Relaxed point defects in AgIn2AsS2 (I-4m2)

Each is one defect in a periodic cell, named by the atoms that it adds and removes. Nearby atoms may have rearranged, and its site needn't be the most stable one. Unless it was free, the lattice is the bulk crystal's, which may come from another functional.

One interstitial Al atom (Ag9AlAs9In18S18, charge +1), loosely relaxed in r2SCAN+rVV10:
55
Lattice="12.4578 0 0 0 12.4578 0 6.2289 6.2289 8.8809" pbc="T T T"
Ag 8.18 0.051 0.024
Ag 4.059 4.063 0.012
Ag 12.393 4.103 0.045
Ag 0.034 8.163 0.01
Ag 4.087 8.186 0.032
Ag 8.18 8.215 0.018
Al 10.44 10.474 0.008
S 10.311 4.132 1.404
S 10.376 8.64 1.393
S 2.043 4.174 1.469
S 6.182 4.178 1.454
S 2.052 8.341 1.475
S 6.206 8.346 1.472
S 10.399 12.253 1.494
S 2.086 12.458 1.464
S 6.2 12.455 1.475
In 6.249 2.097 2.846
In 10.398 6.226 2.754
In 14.444 2.086 2.857
In 10.373 2.156 2.876
In 6.269 6.244 2.862
In 14.446 6.244 2.877
In 2.062 10.395 2.888
In 6.215 10.393 2.898
In 10.381 10.381 3.23
As 4.138 6.312 4.332
As 4.127 14.445 4.331
As 8.353 6.212 4.412
As 12.389 6.182 4.444
As 4.142 10.377 4.451
As 8.293 14.555 4.454
As 12.419 14.593 4.474
As 8.214 10.383 4.56
As 12.546 10.383 4.572
In 4.137 4.148 5.67
In 8.312 8.24 6.029
In 12.471 8.229 6.025
In 16.618 8.292 6.007
In 8.313 12.502 6.049
In 12.46 12.52 6.038
In 16.608 12.45 6.003
In 8.36 16.639 6.028
In 12.441 16.645 6.122
S 6.226 8.316 7.425
S 10.395 8.282 7.427
S 14.566 8.295 7.428
S 6.214 12.43 7.422
S 10.393 12.416 7.442
S 14.561 12.474 7.429
S 5.999 16.614 7.411
S 10.352 16.551 7.481
S 14.842 16.624 7.499
Ag 14.4 10.35 8.845
Ag 10.339 18.624 8.847
Ag 6.286 6.279 8.878

One interstitial Al atom (Ag9AlAs9In18S18, charge +2, atomic moments summing to 0.6 μB), relaxed in r2SCAN+rVV10:
55
Lattice="12.4578 0 0 0 12.4578 0 6.2289 6.2289 8.8809" pbc="T T T"
Ag 0.02 4.12 0.012
Ag 0.053 12.446 0.034
Ag 3.992 4.11 0.054
Ag 8.214 3.987 0.17
Ag 4.19 8.276 0.159
Ag 12.443 8.279 0.195
Al 8.409 8.396 0.159
Ag 8.215 12.532 0.196
S 10.397 4.247 1.398
S 6.478 8.377 1.421
S 10.426 12.484 1.425
S 6.142 4.218 1.479
S 10.268 8.382 1.485
S 6.12 12.515 1.499
S 2.042 4.198 1.576
S 2.129 8.358 1.581
S 2.096 12.506 1.561
In 10.204 2.137 2.721
In 6.22 2.134 2.878
In 14.456 2.112 2.937
In 6.283 6.214 2.948
In 10.398 6.199 2.927
In 2.105 6.256 2.97
In 2.113 10.445 2.964
In 6.281 10.506 2.962
In 10.407 10.532 2.965
As 12.248 14.548 4.399
As 4.193 6.276 4.519
As 8.348 6.266 4.505
As 12.474 6.289 4.5
As 4.191 10.41 4.535
As 12.499 10.4 4.526
As 8.344 10.458 4.522
As 4.167 14.573 4.517
As 8.279 14.588 4.463
Ag 14.331 14.653 6.023
In 12.259 16.664 6.016
In 12.462 8.328 6.098
In 16.675 8.332 6.102
In 8.344 8.353 6.055
In 4.322 12.484 6.113
In 8.328 12.541 6.077
In 12.301 12.477 6.071
In 8.311 16.639 6.063
In 4.342 16.669 6.106
S 6.3 8.316 7.48
S 10.398 8.337 7.484
S 14.573 8.309 7.468
S 10.334 16.579 7.536
S 6.322 12.521 7.556
S 10.348 12.494 7.564
S 6.326 16.589 7.559
S 14.613 12.686 7.728
S 14.658 16.546 7.731
Ag 10.242 6.216 8.85

One interstitial Cl atom (Ag9As9ClIn18S18, charge -1), loosely relaxed in r2SCAN+rVV10:
55
Lattice="12.4578 0 0 0 12.4578 0 6.2289 6.2289 8.8809" pbc="T T T"
Ag 12.354 12.4 0.013
Ag 8.223 0.118 0.057
Ag 4.097 4.046 0.146
Ag 12.36 4.03 0.115
Ag 4.041 12.485 0.123
S 2.183 8.287 1.446
S 2.044 4.191 1.533
S 6.261 4.23 1.479
Cl 8.574 7.085 1.461
S 5.722 8.473 1.49
S 1.999 12.482 1.533
S 10.352 12.52 1.521
S 6.207 12.587 1.514
S 10.358 4.165 1.564
S 11.361 8.424 1.962
In 6.454 6.379 2.809
In 10.373 2.116 2.942
In 14.502 2.104 2.938
In 6.247 2.197 2.927
In 2.189 6.281 2.938
In 14.421 10.322 2.884
In 10.345 10.419 2.899
In 6.112 10.475 2.877
In 10.491 6.274 2.987
As 4.331 6.253 4.416
As 8.233 10.272 4.375
As 12.599 6.216 4.544
As 4.061 10.421 4.454
As 12.406 10.448 4.51
As 8.306 14.543 4.518
As 4.156 14.598 4.46
As 12.439 14.613 4.514
As 8.397 6.163 4.593
In 8.268 12.358 5.915
In 4.203 8.318 5.984
In 12.502 8.344 6.018
In 12.434 12.495 5.988
In 16.565 12.496 5.977
In 4.237 16.667 6.022
In 8.348 8.259 6.068
In 8.343 16.59 6.138
In 12.567 16.65 6.122
S 6.207 12.283 7.346
S 14.491 12.569 7.345
S 14.607 8.394 7.424
S 10.329 12.303 7.36
S 6.257 8.296 7.451
S 10.439 8.325 7.463
S 6.253 16.551 7.512
S 10.459 16.706 7.497
S 14.668 16.73 7.514
Ag 10.12 14.45 8.493
Ag 13.606 14.719 8.501
Ag 6.308 14.299 8.699
Ag 14.51 10.45 8.849

One interstitial Cl atom (Ag9As9ClIn18S18, charge +1), relaxed in r2SCAN+rVV10:
55
Lattice="12.4578 0 0 0 12.4578 0 6.2289 6.2289 8.8809" pbc="T T T"
Ag 8.255 4.053 0.075
Ag 12.344 8.009 0.304
Ag 4.218 8.088 0.293
S 6.052 4.181 1.216
S 10.543 4.172 1.194
S 6.121 12.389 1.315
S 10.485 12.404 1.285
S 2.1 4.236 1.525
S 10.256 8.249 1.535
S 2.083 8.337 1.536
S 6.334 8.235 1.584
S 2.087 12.499 1.567
In 6.167 2.073 2.59
In 10.511 2.071 2.584
In 2.115 2.155 2.944
In 6.279 6.046 2.905
In 10.414 6.08 2.861
In 6.304 10.395 2.888
In 10.381 10.393 2.854
In 2.123 6.273 2.978
In 2.122 10.392 2.971
As 8.345 14.885 4.016
As 8.358 4.863 4.165
Cl 8.334 7.747 4.265
As 12.448 10.419 4.448
As 8.356 11.033 4.417
As 4.259 14.587 4.386
As 12.425 14.599 4.381
As 4.242 6.263 4.507
As 12.444 6.283 4.483
As 4.242 10.401 4.472
In 12.504 8.375 6.028
In 4.209 12.528 5.962
In 12.497 12.534 5.953
In 8.358 13.14 5.988
In 12.467 16.644 6
In 16.646 16.618 6.015
In 16.679 8.352 6.052
In 8.354 9.225 6.305
In 8.312 4.909 6.75
S 14.583 12.392 7.346
S 6.34 12.567 7.35
S 6.356 8.207 7.417
S 10.385 8.246 7.403
S 14.588 8.263 7.429
S 10.39 12.599 7.356
S 14.559 16.53 7.385
S 6.196 16.308 7.524
S 10.48 16.379 7.531
Ag 10.1 10.415 8.625
Ag 6.442 10.386 8.672
Ag 10.134 18.512 8.748
Ag 14.418 14.392 8.799
Ag 6.406 18.449 8.773
Ag 14.472 18.558 8.872

One interstitial Cl atom (Ag9As9ClIn18S18, atomic moments summing to 0.7 μB), relaxed in r2SCAN+rVV10:
55
Lattice="12.4578 0 0 0 12.4578 0 6.2289 6.2289 8.8809" pbc="T T T"
Ag 8.267 4.067 0.09
Ag 12.337 8.109 0.249
Ag 4.228 8.171 0.273
S 6.037 4.163 1.195
S 10.577 4.15 1.172
S 10.444 12.39 1.328
S 6.222 12.391 1.354
S 2.097 4.196 1.51
S 2.08 8.311 1.531
S 2.089 12.448 1.543
S 6.343 8.239 1.589
S 10.276 8.236 1.558
In 6.167 2.083 2.61
In 10.491 2.077 2.596
In 2.099 2.095 2.916
In 6.299 6.031 2.889
In 10.359 6.04 2.864
In 6.333 10.381 2.921
In 10.353 10.369 2.892
In 2.097 6.239 2.964
In 2.115 10.365 2.963
As 8.336 14.932 4.024
As 8.335 4.9 4.208
Cl 8.333 7.786 4.29
As 4.235 14.584 4.371
As 12.422 14.589 4.369
As 4.228 6.251 4.47
As 12.424 6.254 4.465
As 4.237 10.402 4.465
As 12.445 10.401 4.451
As 8.357 11.054 4.471
In 12.473 12.528 5.949
In 12.479 8.345 6.018
In 16.655 8.339 6.025
In 4.208 12.533 5.957
In 8.351 13.211 6.007
In 12.461 16.626 6.011
In 16.666 16.619 6.013
In 8.337 9.239 6.365
In 8.343 5.262 6.846
S 14.572 12.396 7.339
S 6.306 8.156 7.398
S 10.389 8.193 7.409
S 14.573 8.28 7.41
S 6.332 12.569 7.355
S 10.38 12.603 7.375
S 6.225 16.303 7.417
S 14.57 16.509 7.367
S 10.492 16.364 7.477
Ag 6.475 10.349 8.607
Ag 10.099 10.387 8.584
Ag 14.459 14.392 8.824
Ag 6.309 18.406 8.817
Ag 14.513 18.562 8.801
Ag 10.293 18.462 8.865
